Relaxed crystal structures

Th3Os4Si4 (I-43m), relaxed in r2SCAN:
{"group": "I-43m", "cell": {"a": 7.511}, "sites": [["Th", "6b", 0, 0.5, 0.5], ["Os", "8c", 0.1345, 0.1345, 0.1345], ["Si", "8c", 0.3129, 0.3129, 0.3129]]}

Th3Os4Si4 (Immm), relaxed in r2SCAN:
{"group": "Immm", "cell": {"a": 4.149, "b": 4.222, "c": 24.091}, "sites": [["Th", "2a", 0, 0, 0], ["Th", "4j", 0.5, 0, 0.3518], ["Os", "4i", 0, 0, 0.2494], ["Os", "4j", 0.5, 0, 0.0977], ["Si", "4i", 0, 0, 0.4505], ["Si", "4j", 0.5, 0, 0.1998]]}

Th3Os2Ir2Si4 (Immm), relaxed in r2SCAN:
{"group": "Immm", "cell": {"a": 4.165, "b": 4.242, "c": 23.925}, "sites": [["Th", "2a", 0, 0, 0], ["Th", "4j", 0.5, 0, 0.3513], ["Os", "4i", 0, 0, 0.2494], ["Ir", "4j", 0.5, 0, 0.0982], ["Si", "4i", 0, 0, 0.4498], ["Si", "4j", 0.5, 0, 0.2]]}

Ta3Co4Si4 (Immm), relaxed in r2SCAN:
{"group": "Immm", "cell": {"a": 12.118, "b": 6.29, "c": 3.685}, "sites": [["Ta", "2d", 0.5, 0, 0.5], ["Ta", "4e", 0.1242, 0, 0], ["Co", "8n", 0.3233, 0.2023, 0], ["Si", "4f", 0.214, 0.5, 0], ["Si", "4h", 0, 0.1977, 0.5]]}

Hf3Ir4Si4 (Immm), relaxed in LDA:
{"group": "Immm", "cell": {"a": 12.745, "b": 6.785, "c": 3.839}, "sites": [["Hf", "2d", 0.5, 0, 0.5], ["Hf", "4e", 0.1205, 0, 0], ["Ir", "8n", 0.3279, 0.2029, 0], ["Si", "4f", 0.2196, 0.5, 0], ["Si", "4h", 0, 0.1877, 0.5]]}

Lu3Ir4Si4 (Immm), relaxed in LDA:
{"group": "Immm", "cell": {"a": 12.95, "b": 6.907, "c": 3.894}, "sites": [["Lu", "2d", 0.5, 0, 0.5], ["Lu", "4e", 0.1239, 0, 0], ["Ir", "8n", 0.3282, 0.1985, 0], ["Si", "4f", 0.2216, 0.5, 0], ["Si", "4h", 0, 0.1834, 0.5]]}

Zr3Ir4Si4 (Immm), relaxed in LDA:
{"group": "Immm", "cell": {"a": 12.822, "b": 6.795, "c": 3.864}, "sites": [["Zr", "2d", 0.5, 0, 0.5], ["Zr", "4e", 0.1206, 0, 0], ["Ir", "8n", 0.3271, 0.2026, 0], ["Si", "4f", 0.2188, 0.5, 0], ["Si", "4h", 0, 0.1904, 0.5]]}

Zr3Ir4Si4 (Immm), relaxed in r2SCAN:
{"group": "Immm", "cell": {"a": 12.938, "b": 6.864, "c": 3.913}, "sites": [["Zr", "2d", 0.5, 0, 0.5], ["Zr", "4e", 0.1212, 0, 0], ["Ir", "8n", 0.3275, 0.2027, 0], ["Si", "4f", 0.2194, 0.5, 0], ["Si", "4h", 0, 0.1896, 0.5]]}

Zr3Co4Si4 (Immm), relaxed in r2SCAN:
{"group": "Immm", "cell": {"a": 12.718, "b": 6.383, "c": 3.828}, "sites": [["Zr", "2d", 0.5, 0, 0.5], ["Zr", "4e", 0.1279, 0, 0], ["Co", "8n", 0.3235, 0.1983, 0], ["Si", "4f", 0.2161, 0.5, 0], ["Si", "4h", 0, 0.1954, 0.5]]}

Zr3Co4Si4 (Immm), relaxed in LDA:
{"group": "Immm", "cell": {"a": 12.493, "b": 6.345, "c": 3.725}, "sites": [["Zr", "2d", 0.5, 0, 0.5], ["Zr", "4e", 0.1274, 0, 0], ["Co", "8n", 0.3237, 0.1993, 0], ["Si", "4f", 0.2156, 0.5, 0], ["Si", "4h", 0, 0.196, 0.5]]}

Zr3Co4Si4 (Immm), relaxed in r2SCAN:
{"group": "Immm", "cell": {"a": 3.516, "b": 3.884, "c": 23.273}, "sites": [["Zr", "2a", 0, 0, 0], ["Zr", "4j", 0.5, 0, 0.3505], ["Co", "4i", 0, 0, 0.252], ["Co", "4j", 0.5, 0, 0.0967], ["Si", "4i", 0, 0, 0.449], ["Si", "4j", 0.5, 0, 0.1945]]}

Zr3Co4Si4 (I4/mmm), relaxed in LDA:
{"group": "I4/mmm", "cell": {"a": 3.681, "c": 22.128}, "sites": [["Zr", "2a", 0, 0, 0], ["Zr", "4e", 0, 0, 0.2961], ["Co", "8g", 0, 0.5, 0.107], ["Si", "4e", 0, 0, 0.1678], ["Si", "4e", 0, 0, 0.4474]]}
